Relaxed point defects in Ta2Cs2W9S22 (Amm2)

Each is one defect in a periodic cell, named by the atoms that it adds and removes. Nearby atoms may have rearranged, and its site needn't be the most stable one. Unless it was free, the lattice is the bulk crystal's, which may come from another functional.

Cs in place of one W atom (Cs5S44Ta4W17, charge -1, atomic moments summing to 1.7 μB), relaxed in r2SCAN:
70
Lattice="9.1559 0 -5.5694 -9.1559 0 -5.5694 0 17.6723 -2.7847" pbc="T T T"
S -1.465 14.545 -12.088
S 1.609 14.534 -12.095
S -1.417 17.669 -11.985
W 0.054 3.23 -11.207
Ta 0.068 12.865 -11.151
W 0.057 6.475 -11.15
W 0.063 9.626 -11.144
W 0.089 16.121 -11.049
S -1.467 3.118 -9.312
S 1.598 3.131 -9.322
S -1.499 6.463 -9.299
S 1.617 6.463 -9.304
S -1.484 9.64 -9.295
S 1.614 9.634 -9.298
S -1.488 12.846 -9.256
S 1.631 12.843 -9.259
S -1.47 16.068 -9.218
S 1.62 16.055 -9.203
S 1.677 -0.001 -9.104
Cs 4.755 17.663 -8.634
Ta 0.062 4.805 -8.375
Cs 4.638 4.796 -8.449
W 0.063 8.049 -8.36
W 0.07 11.222 -8.371
W 0.085 1.54 -8.266
Cs -4.511 4.737 -8.329
W 0.071 14.447 -8.343
W 0.072 17.67 -8.279
S 7.642 1.726 -6.564
S -7.586 1.681 -6.526
S -1.494 4.823 -6.483
S 1.627 4.824 -6.487
S -7.541 4.873 -6.468
S 7.652 4.879 -6.474
S -7.542 8.047 -6.513
S -1.485 8.024 -6.515
S 1.617 8.023 -6.518
S 7.665 8.052 -6.517
S -7.536 11.21 -6.514
S -1.489 11.183 -6.526
S 1.629 11.183 -6.523
S 7.663 11.215 -6.513
S -1.492 14.449 -6.526
S 1.632 14.453 -6.513
S -1.474 1.595 -6.433
S 1.617 1.611 -6.418
S -1.463 17.668 -6.419
W 0.067 3.222 -5.567
W 0.067 6.443 -5.591
W 0.068 9.604 -5.577
Cs -4.507 12.809 -5.635
Ta 0.068 12.816 -5.574
Cs 4.644 12.852 -5.537
W 0.064 16.003 -5.538
S -1.498 3.221 -3.754
S -1.507 15.953 -3.768
S 1.625 3.219 -3.74
S -1.497 6.483 -3.749
S 1.628 6.479 -3.744
S -1.488 9.63 -3.733
S 1.619 9.63 -3.729
S -1.495 12.803 -3.681
S 1.621 12.808 -3.674
S 1.574 16.001 -3.731
S 1.597 -0.001 -3.618
W 0.058 1.671 -2.763
Ta 0.061 4.855 -2.796
W 0.064 8.057 -2.794
W 0.063 11.202 -2.793
W 0.062 14.444 -2.837

Cs in place of one W atom (Cs5S44Ta4W17, charge -3), relaxed in r2SCAN:
70
Lattice="9.1559 0 -5.5694 -9.1559 0 -5.5694 0 17.6723 -2.7847" pbc="T T T"
S -1.472 14.536 -12.113
S 1.605 14.525 -12.128
S -1.42 17.669 -11.986
S 1.618 17.67 -11.962
W 0.056 3.235 -11.219
W 0.055 6.471 -11.175
W 0.056 9.624 -11.173
Ta 0.064 12.863 -11.179
W 0.087 16.107 -11.081
S -1.472 3.133 -9.329
S 1.605 3.144 -9.343
S -1.501 6.46 -9.322
S 1.617 6.465 -9.327
S -1.49 9.637 -9.323
S 1.608 9.632 -9.327
S -1.489 12.843 -9.281
S 1.631 12.829 -9.288
S 1.629 16.048 -9.235
S -1.453 16.063 -9.237
Cs 4.642 4.683 -8.443
Ta 0.064 4.806 -8.396
W 0.058 8.048 -8.387
W 0.065 11.216 -8.396
W 0.08 14.438 -8.365
Cs 4.812 17.668 -8.355
W 0.087 1.56 -8.296
Cs -4.511 4.698 -8.313
W 0.087 17.669 -8.299
S 7.663 1.704 -6.574
S -1.501 11.186 -6.553
S -1.49 14.448 -6.557
S -1.454 1.602 -6.453
S 1.628 1.617 -6.45
S -7.6 1.67 -6.539
S -1.49 4.821 -6.497
S 1.63 4.834 -6.505
S -7.534 4.871 -6.486
S 7.647 4.872 -6.494
S -7.549 8.046 -6.541
S -1.491 8.021 -6.541
S 1.61 8.026 -6.543
S 7.66 8.046 -6.543
S -7.539 11.207 -6.541
S 1.626 11.183 -6.549
S 7.654 11.213 -6.537
S 1.641 14.444 -6.54
S -1.452 17.669 -6.454
S 1.609 17.668 -6.428
Cs -4.513 12.984 -5.657
W 0.079 3.226 -5.581
W 0.065 6.444 -5.611
W 0.059 9.606 -5.607
Ta 0.064 12.816 -5.599
W 0.068 16.002 -5.576
Cs 4.646 12.969 -5.528
S -1.491 3.215 -3.771
S 1.64 3.22 -3.756
S -1.502 6.473 -3.767
S 1.626 6.478 -3.763
S -1.496 9.627 -3.761
S 1.609 9.629 -3.758
S -1.495 15.961 -3.793
S 1.554 15.997 -3.755
S -1.509 12.797 -3.711
S 1.622 12.799 -3.702
W 0.055 14.433 -2.865
W 0.069 1.663 -2.79
Ta 0.063 4.847 -2.813
W 0.058 8.055 -2.822
W 0.055 11.2 -2.821

Cs in place of one W atom (Cs5S44Ta4W17, charge -5), relaxed in r2SCAN:
70
Lattice="9.1559 0 -5.5694 -9.1559 0 -5.5694 0 17.6723 -2.7847" pbc="T T T"
W -0.001 17.552 -13.892
S -1.572 14.415 -12.183
S 1.568 14.414 -12.183
S -1.595 17.495 -12.127
S 1.595 17.491 -12.128
W -0.002 9.644 -11.211
Ta -0.003 12.807 -11.226
W -0.001 15.952 -11.203
W 0.001 6.527 -11.091
W 0.002 3.168 -10.978
S -1.565 9.703 -9.371
S 1.562 9.705 -9.371
S -1.594 15.898 -9.381
S 1.592 15.894 -9.382
S -1.585 6.616 -9.322
S 1.587 6.619 -9.323
S -1.584 12.818 -9.343
S 1.578 12.817 -9.343
S -1.501 3.172 -9.127
S 1.506 3.172 -9.128
W 0.002 1.344 -8.452
W -0.002 14.396 -8.47
W 0.002 17.415 -8.463
Cs -4.563 4.775 -8.393
Cs 4.571 4.76 -8.391
Ta 0.003 5.028 -8.386
W 0 8.18 -8.384
W -0.003 11.264 -8.44
S 1.671 1.144 -6.706
S -1.662 1.153 -6.702
S -1.714 5.288 -6.628
S 1.725 5.297 -6.632
S -7.603 8.058 -6.557
S 7.602 8.056 -6.558
S -1.607 8.224 -6.573
S 1.607 8.227 -6.574
S -7.586 11.196 -6.604
S 7.582 11.195 -6.604
S -1.576 11.283 -6.595
S 1.571 11.284 -6.595
S -1.565 14.512 -6.592
S 1.561 14.51 -6.592
S -7.588 1.533 -6.309
S 7.591 1.536 -6.311
S -7.592 4.846 -6.272
S 7.596 4.844 -6.274
W -0.002 9.72 -5.664
Cs -4.561 12.963 -5.66
Cs 4.558 12.963 -5.659
Cs 0.015 3.211 -5.555
W 0.002 6.746 -5.648
Ta -0.002 12.886 -5.646
W 0 16.093 -5.625
S -1.556 9.65 -3.79
S 1.554 9.652 -3.79
S -1.572 12.837 -3.76
S 1.567 12.837 -3.76
S -1.559 16.024 -3.795
S 1.557 16.022 -3.794
S -1.491 0.057 -3.744
S 1.494 0.055 -3.743
S -1.505 6.422 -3.722
S 1.51 6.424 -3.721
S -1.7 3.158 -3.216
S 1.713 3.157 -3.206
W -0.002 11.231 -2.872
W -0.002 14.432 -2.879
W 0 8.053 -2.824
Ta 0.004 4.816 -2.562
W 0.003 1.571 -2.53

Cs in place of one W atom (Cs5S44Ta4W17, charge +2, atomic moments summing to 0.7 μB), relaxed in r2SCAN:
70
Lattice="9.1559 0 -5.5694 -9.1559 0 -5.5694 0 17.6723 -2.7847" pbc="T T T"
S -1.565 14.657 -12.134
S 1.568 14.655 -12.133
W 0.002 3.118 -11.175
W 0 6.195 -11.245
Ta 0.001 13.042 -11.24
W 0.001 16.166 -11.157
Cs -0.041 9.616 -11.102
S -1.56 0.045 -9.321
S 1.562 0.045 -9.321
S -1.558 3.17 -9.319
S 1.562 3.17 -9.318
S -1.501 6.564 -9.335
S 1.502 6.563 -9.333
S -1.556 16.076 -9.317
S 1.557 16.075 -9.316
S -1.508 12.758 -9.245
S 1.506 12.759 -9.243
S -1.64 9.636 -8.722
S 1.625 9.637 -8.747
Cs 4.552 4.768 -8.45
W 0.001 1.594 -8.384
Cs -4.548 4.765 -8.45
Ta 0.001 4.801 -8.386
W 0 14.482 -8.407
W 0.001 17.66 -8.394
W -0.001 11.232 -8.059
W -0.001 8.048 -8.041
S 7.498 7.545 -6.743
S -7.51 7.568 -6.73
S -7.472 11.632 -6.723
S 7.461 11.654 -6.737
S -1.555 14.541 -6.577
S 1.557 14.542 -6.577
S -1.562 17.663 -6.554
S 1.564 17.662 -6.554
S -7.598 1.558 -6.548
S -1.554 1.571 -6.546
S 1.556 1.57 -6.546
S 7.601 1.558 -6.548
S -7.567 4.631 -6.512
S 7.571 4.627 -6.514
S -1.56 4.768 -6.519
S 1.564 4.767 -6.519
S -1.591 8.008 -6.278
S 1.594 8.011 -6.284
S -1.586 11.225 -6.273
S 1.589 11.223 -6.279
W 0.002 3.146 -5.629
W 0.003 6.374 -5.576
Ta 0.003 12.931 -5.569
W 0.001 16.115 -5.615
Cs -4.586 13.134 -5.542
Cs 4.583 13.141 -5.538
W 0.002 9.614 -5.381
S -1.568 3.088 -3.795
S 1.572 3.087 -3.796
S -1.579 6.284 -3.804
S 1.586 6.287 -3.804
S -1.566 16.139 -3.78
S 1.568 16.139 -3.78
S -1.572 13.019 -3.743
S 1.577 13.019 -3.741
S -1.502 9.631 -3.505
S 1.508 9.632 -3.508
W 0.002 1.541 -2.831
Ta 0.004 4.677 -2.834
W 0.004 7.792 -2.85
W 0.003 11.463 -2.828
W 0.002 14.605 -2.844
W 0.001 0.011 -0.037

Cs in place of one W atom (Cs5S44Ta4W17, charge -4, atomic moments summing to 0.7 μB), loosely relaxed in r2SCAN:
70
Lattice="9.1559 0 -5.5694 -9.1559 0 -5.5694 0 17.6723 -2.7847" pbc="T T T"
S 1.412 14.638 -12.151
S -1.609 14.43 -12.092
W -0.126 3.405 -11.252
W 0.19 6.524 -11.184
W 0.231 9.635 -11.186
Ta 0.075 12.851 -11.194
W -0.201 16.061 -10.927
S 1.417 3.036 -9.363
S -1.328 9.611 -9.35
S 1.025 -0.002 -9.295
S -1.606 3.243 -9.307
S 1.738 6.41 -9.322
S -1.397 6.537 -9.345
S 1.78 9.634 -9.335
S -1.446 12.724 -9.296
S 1.691 12.854 -9.33
S 1.488 16.105 -9.235
S -1.605 15.919 -9.045
S -2.03 0 -8.376
Cs 4.541 4.253 -8.363
Ta 0.075 4.822 -8.41
W 0.221 8.046 -8.403
W 0.194 11.19 -8.417
W 0.075 14.357 -8.367
Cs 7.446 17.669 -8.376
Cs -4.505 4.74 -8.323
W -0.105 17.668 -8.238
W -0.2 1.609 -8.143
S 7.172 2.427 -6.922
S -1.525 14.198 -6.658
S 1.695 4.802 -6.55
S -1.327 8.038 -6.564
S 1.788 8.007 -6.566
S 7.838 8.102 -6.573
S -1.373 11.091 -6.583
S 7.763 11.142 -6.559
S 1.768 11.193 -6.572
S 1.49 1.555 -6.451
S -7.496 4.811 -6.463
S -1.442 4.935 -6.51
S 7.664 5.138 -6.548
S -7.358 8.052 -6.543
S -7.412 11.274 -6.538
S 1.609 14.481 -6.518
S -1.658 17.669 -6.41
S 1.356 17.666 -6.368
S -1.603 1.745 -6.26
W -0.164 15.871 -5.669
W 0.08 3.303 -5.582
W 0.201 6.462 -5.632
W 0.237 9.584 -5.627
Ta 0.127 12.738 -5.61
Cs 4.651 12.908 -5.553
Cs -4.63 13.453 -5.574
S -1.99 15.242 -4.142
S -1.518 3.461 -3.871
S 1.781 6.457 -3.785
S -1.363 6.558 -3.795
S -1.318 9.577 -3.788
S 1.803 9.642 -3.774
S -1.499 12.532 -3.766
S 1.615 3.175 -3.731
S 1.656 12.865 -3.688
S 1.059 16.101 -3.706
W -0.159 1.791 -2.88
W -0.132 14.264 -2.902
Ta 0.136 4.918 -2.822
W 0.25 8.065 -2.84
W 0.191 11.157 -2.833
S 1.064 1.565 -0.917

Cs in place of one S atom (Cs5S43Ta4W18, charge -1), loosely relaxed in r2SCAN:
70
Lattice="9.1559 0 -5.5694 -9.1559 0 -5.5694 0 17.6723 -2.7847" pbc="T T T"
S -1.563 14.544 -12.064
S 1.523 14.672 -12.067
W -0.038 3.138 -11.154
W 0.027 6.428 -11.141
W 0.039 9.628 -11.136
Ta 0.021 12.905 -11.144
W -0.071 16.251 -11.078
S -1.685 0.001 -9.306
S 1.523 3 -9.282
S -1.564 3.13 -9.279
S -1.519 6.448 -9.287
S 1.582 6.429 -9.296
S -1.503 9.639 -9.287
S 1.588 9.645 -9.288
S -1.528 12.853 -9.257
S -1.606 16.056 -9.283
S 1.524 16.161 -9.296
S 1.576 12.895 -9.246
Cs -4.561 4.719 -8.42
Ta 0.022 4.767 -8.359
W 0.043 8.041 -8.352
W 0.036 11.24 -8.362
W -0.006 14.504 -8.361
W -0.073 1.423 -8.29
Cs 4.588 4.963 -8.348
S -7.676 1.519 -6.456
S 1.525 1.511 -6.509
S -1.608 1.615 -6.497
S 7.509 1.626 -6.525
S -1.529 4.817 -6.473
S 1.576 4.775 -6.46
S 7.605 4.819 -6.451
S -7.574 8.023 -6.499
S -1.503 8.025 -6.506
S 1.588 8.02 -6.501
S 7.647 8.034 -6.5
S -7.575 11.241 -6.51
S -1.521 11.197 -6.518
S 1.584 11.226 -6.506
S 7.636 11.225 -6.502
S -1.577 14.482 -6.526
S 1.538 14.54 -6.501
S -7.603 4.763 -6.444
W 8.973 -0.001 -5.586
W -0.007 3.167 -5.575
W 0.036 6.428 -5.576
W 0.041 9.62 -5.566
Cs -4.568 12.707 -5.571
Ta 0.007 12.868 -5.567
Cs 4.596 12.955 -5.636
W -0.059 16.09 -5.553
W -0.073 0 -5.547
Cs -5.525 0 -3.869
S -1.62 0 -3.695
S 1.484 0 -3.701
S 1.537 3.132 -3.715
S -1.578 3.19 -3.74
S 1.582 6.447 -3.719
S -1.523 6.474 -3.732
S -1.509 9.646 -3.718
S 1.582 9.656 -3.713
S -1.551 12.855 -3.668
S 1.553 12.911 -3.66
S -1.648 16.046 -3.742
S 1.48 16.152 -3.671
W -0.06 1.582 -2.768
Ta 0.007 4.804 -2.781
W 0.037 8.054 -2.78
W 0.026 11.248 -2.786
W -0.039 14.535 -2.801

Cs in place of one S atom (Cs5S43Ta4W18, charge -3), loosely relaxed in r2SCAN:
70
Lattice="9.1559 0 -5.5694 -9.1559 0 -5.5694 0 17.6723 -2.7847" pbc="T T T"
S -1.582 14.498 -12.086
S 1.548 14.612 -12.074
W -0.031 3.149 -11.148
W 0.018 6.438 -11.144
W 0.03 9.623 -11.144
Ta 0.011 12.885 -11.148
W -0.079 16.128 -11.11
S -1.619 0.001 -9.274
S 1.548 3.06 -9.29
S -1.583 3.176 -9.3
S 1.58 6.441 -9.301
S -1.535 6.455 -9.292
S -1.515 9.641 -9.29
S 1.577 9.647 -9.29
S -1.539 12.852 -9.252
S -1.605 16.057 -9.264
S 1.54 16.119 -9.337
S 1.57 12.882 -9.247
Cs -4.571 4.663 -8.383
Ta 0.012 4.786 -8.362
Cs 4.577 4.84 -8.356
W 0.033 8.042 -8.358
W 0.027 11.241 -8.358
W -0.007 14.492 -8.36
W -0.08 1.545 -8.323
W 9.044 17.669 -8.344
S 1.54 1.552 -6.552
S -1.606 1.613 -6.478
S 7.539 1.61 -6.513
S -1.54 4.818 -6.466
S 1.571 4.788 -6.46
S 7.601 4.821 -6.454
S -7.578 8.024 -6.505
S -1.514 8.026 -6.507
S 1.579 8.021 -6.504
S 7.629 8.032 -6.507
S -7.578 11.228 -6.514
S -1.535 11.203 -6.515
S 1.585 11.225 -6.508
S 7.62 11.217 -6.508
S -1.564 14.493 -6.516
S 1.549 14.53 -6.506
S -7.636 1.533 -6.432
S -7.606 4.777 -6.446
W -0.056 -0.001 -5.603
W -0.008 3.178 -5.574
W 0.026 6.429 -5.573
W 0.032 9.624 -5.571
Cs -4.58 12.829 -5.575
Ta 0.009 12.866 -5.569
Cs 4.589 13.012 -5.599
W -0.034 16.085 -5.546
Cs -5.696 -0.001 -3.739
S -1.577 0 -3.717
S 1.494 0 -3.727
S 1.548 3.142 -3.719
S -1.565 3.179 -3.73
S -1.535 6.47 -3.729
S 1.58 6.451 -3.72
S -1.526 9.645 -3.727
S 1.581 9.652 -3.721
S -1.553 12.853 -3.67
S 1.551 12.897 -3.661
S -1.618 16.062 -3.732
S 1.523 16.139 -3.649
W -0.035 1.586 -2.76
Ta 0.007 4.806 -2.782
W 0.028 8.057 -2.785
W 0.018 11.234 -2.792
W -0.031 14.526 -2.795

Cs in place of one S atom (Cs5S43Ta4W18, charge -2, atomic moments summing to 0.8 μB), relaxed in r2SCAN:
70
Lattice="9.1559 0 -5.5694 -9.1559 0 -5.5694 0 17.6723 -2.7847" pbc="T T T"
S -1.576 14.517 -12.079
S 1.537 14.632 -12.069
W -0.033 3.141 -11.151
W 0.024 6.435 -11.143
W 0.036 9.626 -11.139
Ta 0.015 12.894 -11.146
W -0.078 16.175 -11.094
S -1.646 0.001 -9.29
S 1.537 3.04 -9.284
S -1.576 3.157 -9.294
S 1.581 6.436 -9.298
S -1.525 6.455 -9.291
S -1.507 9.64 -9.289
S 1.584 9.646 -9.29
S -1.535 12.851 -9.254
S -1.607 16.06 -9.267
S 1.529 16.14 -9.317
S 1.57 12.889 -9.246
Cs -4.565 4.675 -8.402
Ta 0.015 4.778 -8.361
Cs 4.581 4.9 -8.35
W 0.039 8.044 -8.354
W 0.032 11.238 -8.36
W -0.008 14.499 -8.361
W -0.079 1.498 -8.306
S 1.53 1.532 -6.532
S -1.609 1.612 -6.481
S 7.525 1.619 -6.521
S -1.535 4.82 -6.469
S 1.571 4.781 -6.46
S 7.608 4.819 -6.453
S -7.574 8.025 -6.502
S -1.506 8.026 -6.506
S 1.585 8.02 -6.503
S 7.642 8.034 -6.504
S -7.576 11.236 -6.512
S -1.525 11.199 -6.516
S 1.586 11.226 -6.507
S 7.629 11.218 -6.506
S -1.572 14.486 -6.522
S 1.543 14.536 -6.505
S -7.657 1.526 -6.448
S -7.604 4.769 -6.446
W -0.063 0 -5.566
W 9.01 -0.002 -5.581
W -0.009 3.172 -5.575
W 0.032 6.431 -5.574
W 0.039 9.62 -5.568
Cs -4.575 12.771 -5.573
Ta 0.01 12.867 -5.569
Cs 4.592 13.002 -5.618
W -0.048 16.088 -5.552
Cs -5.642 0 -3.784
S -1.603 0 -3.704
S 1.49 0 -3.711
S 1.543 3.136 -3.719
S -1.573 3.186 -3.736
S 1.584 6.447 -3.72
S -1.526 6.472 -3.73
S -1.512 9.643 -3.722
S 1.583 9.653 -3.716
S -1.548 12.854 -3.67
S 1.552 12.904 -3.662
S -1.631 16.052 -3.739
S 1.5 16.145 -3.664
W -0.048 1.584 -2.767
Ta 0.009 4.804 -2.784
W 0.036 8.054 -2.783
W 0.024 11.24 -2.789
W -0.033 14.532 -2.797

Ta in place of one Cs atom (Cs3S44Ta5W18, charge +2, atomic moments summing to 1.4 μB), loosely relaxed in r2SCAN:
70
Lattice="9.1559 0 -5.5694 -9.1559 0 -5.5694 0 17.6723 -2.7847" pbc="T T T"
S -1.529 14.499 -12.095
S 1.585 14.519 -12.087
Ta 0.034 12.856 -11.157
W 0.015 3.191 -11.134
W 0.017 6.439 -11.136
W 0.027 9.616 -11.144
W 0.026 16.093 -11.147
S -1.531 0 -9.286
S 1.574 0.013 -9.281
S -1.54 3.167 -9.289
S 1.569 3.169 -9.29
S -1.535 6.474 -9.287
S 1.573 6.463 -9.29
S -1.517 9.648 -9.295
S 1.579 9.63 -9.306
S -1.535 12.86 -9.272
S 1.602 12.86 -9.277
S -1.516 16.075 -9.296
S 1.577 16.092 -9.307
Cs -4.557 4.773 -8.377
Cs 4.597 4.769 -8.38
W 0.039 11.247 -8.394
W 0.04 14.471 -8.392
W 0.017 1.583 -8.345
Ta 0.015 4.815 -8.348
W 0.027 8.057 -8.347
S -7.589 1.609 -6.495
S -1.527 1.588 -6.495
S 1.567 1.598 -6.498
S 7.628 1.597 -6.496
S 1.571 4.806 -6.453
S -7.585 8.017 -6.496
S -1.518 8.027 -6.496
S 1.573 8.006 -6.499
S 7.629 8.03 -6.501
S -7.571 11.193 -6.516
S -1.524 11.186 -6.536
S 1.578 11.19 -6.527
S 7.629 11.213 -6.524
S -1.524 14.524 -6.537
S 1.579 14.52 -6.528
S -7.586 4.814 -6.449
S -1.539 4.811 -6.45
S 7.615 4.816 -6.449
W -9.13 0.008 -5.566
W 0.028 -0.002 -5.567
W 0.016 3.185 -5.566
W 0.021 6.43 -5.564
Cs -4.532 12.874 -5.634
Ta -0.034 12.856 -5.58
Ta 2.982 12.854 -5.592
W 0.037 16.103 -5.552
W 0.037 9.604 -5.549
S -1.522 0 -3.711
S 1.578 0.021 -3.714
S -1.538 3.165 -3.721
S 1.571 3.172 -3.723
S -1.535 6.466 -3.72
S 1.575 6.454 -3.719
S -1.528 9.635 -3.719
S 1.589 9.618 -3.712
S -1.525 12.859 -3.66
S 1.579 12.859 -3.673
S -1.526 16.088 -3.719
S 1.587 16.104 -3.712
W 0.022 1.589 -2.774
Ta 0.015 4.814 -2.777
W 0.026 8.049 -2.777
W 0.037 11.206 -2.803
W 0.036 14.513 -2.802

Ta in place of one Cs atom (Cs3S44Ta5W18, charge -2, atomic moments summing to 2.5 μB), relaxed in r2SCAN:
70
Lattice="9.1559 0 -5.5694 -9.1559 0 -5.5694 0 17.6723 -2.7847" pbc="T T T"
S -1.55 14.489 -12.084
S 1.566 14.516 -12.074
S -1.546 17.669 -12.069
W 0.007 3.188 -11.146
W 0.006 6.436 -11.15
W 0.004 9.617 -11.135
Ta 0.014 12.855 -11.143
W 0.002 16.086 -11.132
S 1.554 0 -9.283
S -1.551 3.169 -9.299
S 1.564 3.167 -9.299
S -1.544 6.472 -9.298
S 1.564 6.464 -9.302
S -1.535 9.646 -9.281
S 1.57 9.637 -9.3
S -1.54 12.858 -9.252
S 1.594 12.856 -9.257
S -1.533 16.07 -9.275
S 1.569 16.078 -9.296
W 0.005 1.583 -8.351
Ta 0.008 4.816 -8.358
Cs -4.567 4.852 -8.401
Cs 4.589 4.85 -8.393
W 0.016 8.057 -8.35
W 0.034 11.238 -8.372
W 0.036 14.472 -8.367
W 0.015 17.663 -8.35
S 1.699 11.2 -6.557
S 1.706 14.498 -6.55
S -7.599 1.595 -6.504
S -1.537 1.585 -6.497
S 1.555 1.591 -6.503
S 7.616 1.591 -6.506
S -7.591 4.811 -6.462
S -1.551 4.812 -6.463
S 1.57 4.81 -6.465
S 7.604 4.812 -6.464
S -7.602 8.026 -6.506
S -1.528 8.041 -6.501
S 1.567 8.027 -6.501
S 7.614 8.03 -6.509
S -7.587 11.193 -6.503
S -1.496 11.226 -6.502
S 7.61 11.218 -6.518
S -1.496 14.479 -6.501
S -1.53 17.656 -6.493
S 1.564 17.665 -6.491
Cs -4.56 12.868 -5.746
W -9.147 0.003 -5.568
W 0.009 3.188 -5.578
W 0.011 6.434 -5.582
Ta 0.087 12.852 -5.581
W 0.023 9.626 -5.549
Ta 3.062 12.84 -5.509
W 0.017 16.073 -5.54
S -1.549 3.165 -3.732
S 1.569 3.167 -3.732
S -1.545 6.465 -3.733
S 1.567 6.459 -3.732
S -1.531 9.648 -3.712
S 1.583 9.635 -3.716
S -1.492 12.858 -3.708
S -1.536 16.074 -3.708
S 1.579 16.083 -3.71
S 1.77 12.86 -3.547
W 0.01 1.585 -2.784
Ta 0.008 4.812 -2.791
W 0.012 8.048 -2.786
W 0.025 11.221 -2.8
W 0.016 14.5 -2.796

Ta in place of one Cs atom (Cs3S44Ta5W18, charge -4, atomic moments summing to 1.1 μB), loosely relaxed in r2SCAN:
70
Lattice="9.1559 0 -5.5694 -9.1559 0 -5.5694 0 17.6723 -2.7847" pbc="T T T"
S -1.574 14.482 -12.083
S 1.537 14.513 -12.094
S -1.565 17.669 -12.065
S 1.536 17.667 -12.063
W -0.009 3.189 -11.153
W -0.012 6.431 -11.153
Ta -0.007 12.85 -11.153
W -0.026 9.613 -11.136
W -0.024 16.081 -11.133
S -1.571 3.169 -9.302
S 1.551 3.168 -9.301
S -1.564 6.469 -9.302
S 1.546 6.466 -9.302
S -1.557 9.654 -9.272
S 1.533 9.662 -9.29
S -1.573 12.855 -9.268
S 1.586 12.855 -9.254
S -1.556 16.059 -9.269
S 1.536 16.051 -9.288
Ta -0.01 4.816 -8.359
Cs -4.586 4.89 -8.415
Cs 4.571 4.883 -8.4
W -0.006 8.061 -8.352
W -0.009 11.277 -8.373
W -0.009 14.433 -8.373
W -0.012 1.58 -8.346
W -0.005 17.651 -8.35
S -7.613 1.592 -6.508
S -1.564 1.573 -6.5
S 1.545 1.578 -6.503
S 7.596 1.591 -6.508
S -7.602 4.811 -6.468
S -1.578 4.812 -6.467
S 1.555 4.814 -6.464
S 7.582 4.81 -6.468
S -7.621 8.025 -6.506
S -1.563 8.04 -6.514
S 1.541 8.033 -6.495
S 7.59 8.022 -6.507
S 1.854 11.148 -6.54
S -7.621 11.185 -6.526
S 7.583 11.217 -6.515
S -1.469 11.254 -6.466
S -1.474 14.443 -6.472
S 1.857 14.549 -6.539
S -1.552 17.648 -6.496
S 1.537 17.659 -6.481
Cs -4.591 12.861 -5.696
W 9.148 0.002 -5.568
W -0.01 3.18 -5.593
W -0.014 6.441 -5.589
Ta 0.176 12.853 -5.562
W -0.013 9.613 -5.497
Ta 3.032 12.847 -5.548
W -0.007 16.069 -5.499
S -1.571 3.162 -3.741
S 1.551 3.163 -3.741
S -1.569 6.455 -3.736
S 1.549 6.455 -3.737
S -1.584 9.622 -3.699
S 1.582 9.636 -3.711
S -1.469 12.854 -3.731
S -1.575 16.091 -3.699
S 1.58 16.076 -3.705
S 1.889 12.851 -3.571
W -0.013 1.582 -2.786
Ta -0.01 4.808 -2.796
W -0.01 8.044 -2.788
W -0.022 11.174 -2.825
W -0.021 14.532 -2.82

Ta in place of one Cs atom (Cs3S44Ta5W18, charge +1, atomic moments summing to 2 μB), loosely relaxed in r2SCAN:
70
Lattice="9.1559 0 -5.5694 -9.1559 0 -5.5694 0 17.6723 -2.7847" pbc="T T T"
S -1.543 14.498 -12.089
S 1.575 14.514 -12.083
Ta 0.019 12.856 -11.154
W 0.021 3.189 -11.14
W 0.021 6.44 -11.142
W 0.019 9.619 -11.142
W 0.017 16.089 -11.144
S -1.532 0.001 -9.288
S 1.572 0.004 -9.282
S -1.534 3.168 -9.294
S 1.575 3.167 -9.294
S -1.53 6.472 -9.291
S 1.577 6.466 -9.295
S -1.522 9.646 -9.291
S 1.572 9.64 -9.303
S -1.546 12.859 -9.268
S 1.591 12.859 -9.275
S -1.521 16.075 -9.291
S 1.57 16.081 -9.303
Cs -4.552 4.79 -8.386
Ta 0.022 4.816 -8.353
Cs 4.601 4.787 -8.388
W 0.03 11.252 -8.388
W 0.03 14.465 -8.387
W 0.028 17.668 -8.352
W 0.02 1.581 -8.349
W 0.028 8.059 -8.348
S -7.585 1.602 -6.499
S -1.523 1.589 -6.498
S 1.57 1.593 -6.502
S 7.632 1.596 -6.501
S -7.579 4.814 -6.454
S -1.533 4.812 -6.455
S 1.578 4.809 -6.457
S 7.621 4.814 -6.455
S -7.586 8.025 -6.498
S -1.516 8.029 -6.499
S 1.575 8.018 -6.501
S 7.628 8.028 -6.505
S -7.58 11.197 -6.513
S -1.528 11.194 -6.528
S 1.586 11.205 -6.528
S 7.615 11.211 -6.519
S -1.529 14.516 -6.529
S 1.586 14.503 -6.529
S -1.52 17.67 -6.498
Cs -4.538 12.874 -5.676
W -9.13 0.005 -5.568
W 0.023 3.185 -5.572
W 0.026 6.435 -5.571
Ta -0.028 12.856 -5.576
W 0.034 16.094 -5.551
W 0.034 9.612 -5.548
Ta 3.023 12.852 -5.522
S 1.579 0.008 -3.715
S -1.531 3.165 -3.726
S 1.578 3.168 -3.727
S -1.531 6.464 -3.726
S 1.58 6.459 -3.724
S -1.532 9.632 -3.72
S 1.582 9.63 -3.712
S -1.533 12.859 -3.666
S -1.53 16.088 -3.721
S 1.58 16.091 -3.712
S 1.603 12.859 -3.628
W 0.026 1.584 -2.779
Ta 0.022 4.814 -2.783
W 0.026 8.049 -2.779
W 0.023 11.209 -2.796
W 0.022 14.508 -2.795
